Relaxed structures: I4/mmm Sr2ZnN2(001) on P63mc ZnO(11-20)

2 cells of Sr2ZnN2(001) on 1 of ZnO(11-20), with [110] along [0001]; the film is strained by +3.0% and −4.2% in the plane and +0.8% along its normal. The learned potential PET-MAD placed the film on the substrate, for up to three pairs of terminations. DFT then relaxed up to 6 Å on each side of the interface, with the rest of the substrate held and the rest of the film rigid, and the same atoms of each slab alone.

The interface (16 N, 28 O, 16 Sr and 36 Zn atoms), relaxed in r2SCAN+rVV10:
96
Lattice="5.2019 0 0 0 5.5981 0 0 0 60.48" pbc="T T F"
O 3.242 0.98 7.112
O 0.642 4.628 7.115
Zn 5.065 0.711 7.358
Zn 2.465 4.895 7.36
O 0.631 1.843 8.734
Zn 2.601 1.911 8.683
Zn 0 3.692 8.681
O 3.232 3.761 8.733
O 3.218 0.95 10.33
O 0.618 4.651 10.331
Zn 5.193 0.916 10.364
Zn 2.592 4.683 10.365
O 0.627 1.866 11.953
Zn 2.603 1.866 11.953
Zn 0.002 3.732 11.953
O 3.228 3.732 11.953
Zn 0.002 0.933 13.569
O 3.228 0.933 13.569
O 0.627 4.665 13.569
Zn 2.603 4.665 13.569
O 0.627 1.866 15.185
Zn 2.603 1.866 15.185
Zn 0.002 3.732 15.185
O 3.228 3.732 15.185
Zn 0.002 0.933 16.801
O 3.228 0.933 16.801
O 0.627 4.665 16.801
Zn 2.603 4.665 16.801
O 0.627 1.866 18.417
Zn 2.603 1.866 18.417
Zn 0.002 3.732 18.417
O 3.228 3.732 18.417
Zn 0.002 0.933 20.033
O 3.228 0.933 20.033
O 0.627 4.665 20.033
Zn 2.603 4.665 20.033
O 0.627 1.866 21.649
Zn 2.603 1.866 21.649
Zn 0.002 3.732 21.649
O 3.228 3.732 21.649
Zn 5.194 0.928 23.244
Zn 2.593 4.669 23.245
O 3.222 0.932 23.272
O 0.621 4.665 23.273
O 0.639 1.88 24.831
O 3.239 3.716 24.831
Zn 2.607 1.859 24.899
Zn 0.006 3.737 24.899
Zn 0.001 0.953 26.425
Zn 2.602 4.642 26.425
O 3.233 0.903 26.526
O 0.632 4.692 26.526
O 0.699 1.948 27.92
O 3.299 3.646 27.919
Zn 2.648 1.802 28.163
Zn 0.047 3.792 28.163
Sr 0.207 1.317 30.044
Sr 2.808 4.275 30.045
N 2.826 1.37 30.18
N 0.226 4.223 30.18
Zn 2.809 1.431 31.986
Zn 0.208 4.156 31.986
N 2.802 1.4 33.803
N 0.2 4.181 33.803
Sr 0.203 1.392 34.006
Sr 2.804 4.196 34.007
Sr 2.808 1.394 36.348
Sr 0.207 4.193 36.348
N 0.207 1.393 36.564
N 2.808 4.192 36.564
Zn 0.206 1.393 38.394
Zn 2.807 4.192 38.394
N 0.208 1.395 40.224
N 2.809 4.194 40.224
Sr 2.808 1.394 40.437
Sr 0.207 4.194 40.437
Sr 0.207 1.394 42.789
Sr 2.808 4.193 42.789
N 2.808 1.393 43.005
N 0.207 4.192 43.005
Zn 2.807 1.393 44.835
Zn 0.206 4.192 44.835
N 2.809 1.395 46.665
N 0.208 4.194 46.665
Sr 0.207 1.394 46.878
Sr 2.808 4.194 46.878
Sr 2.804 1.394 49.226
Sr 0.203 4.193 49.226
N 0.203 1.391 49.419
N 2.804 4.19 49.419
Zn 0.206 1.395 51.243
Zn 2.807 4.194 51.243
N 0.209 1.397 53.063
N 2.81 4.197 53.063
Sr 2.812 1.399 53.375
Sr 0.211 4.198 53.375

The strained slab of I4/mmm Sr2ZnN2(001) alone (16 N, 16 Sr and 8 Zn atoms), relaxed in r2SCAN+rVV10:
40
Lattice="5.2019 0 0 0 5.5981 0 0 0 38.4" pbc="T T F"
Sr 0.285 1.399 7.48
Sr 2.886 4.198 7.48
N 2.886 1.398 7.736
N 0.285 4.197 7.736
Zn 2.886 1.397 9.559
Zn 0.285 4.196 9.559
N 2.885 1.395 11.381
N 0.284 4.194 11.381
Sr 0.285 1.396 11.597
Sr 2.886 4.195 11.597
Sr 2.886 1.396 13.934
Sr 0.285 4.195 13.934
N 0.285 1.395 14.149
N 2.886 4.194 14.149
Zn 0.284 1.396 15.979
Zn 2.885 4.195 15.979
N 0.286 1.397 17.81
N 2.887 4.196 17.81
Sr 2.887 1.397 18.022
Sr 0.286 4.196 18.022
Sr 0.285 1.396 20.374
Sr 2.886 4.195 20.374
N 2.886 1.395 20.59
N 0.285 4.194 20.59
Zn 2.885 1.396 22.42
Zn 0.284 4.195 22.42
N 2.887 1.397 24.251
N 0.286 4.196 24.251
Sr 0.286 1.397 24.463
Sr 2.887 4.196 24.463
Sr 2.882 1.396 26.812
Sr 0.281 4.195 26.812
N 0.282 1.393 27.004
N 2.883 4.193 27.004
Zn 0.285 1.397 28.828
Zn 2.886 4.196 28.828
N 0.287 1.4 30.648
N 2.888 4.199 30.648
Sr 2.89 1.402 30.96
Sr 0.289 4.201 30.96
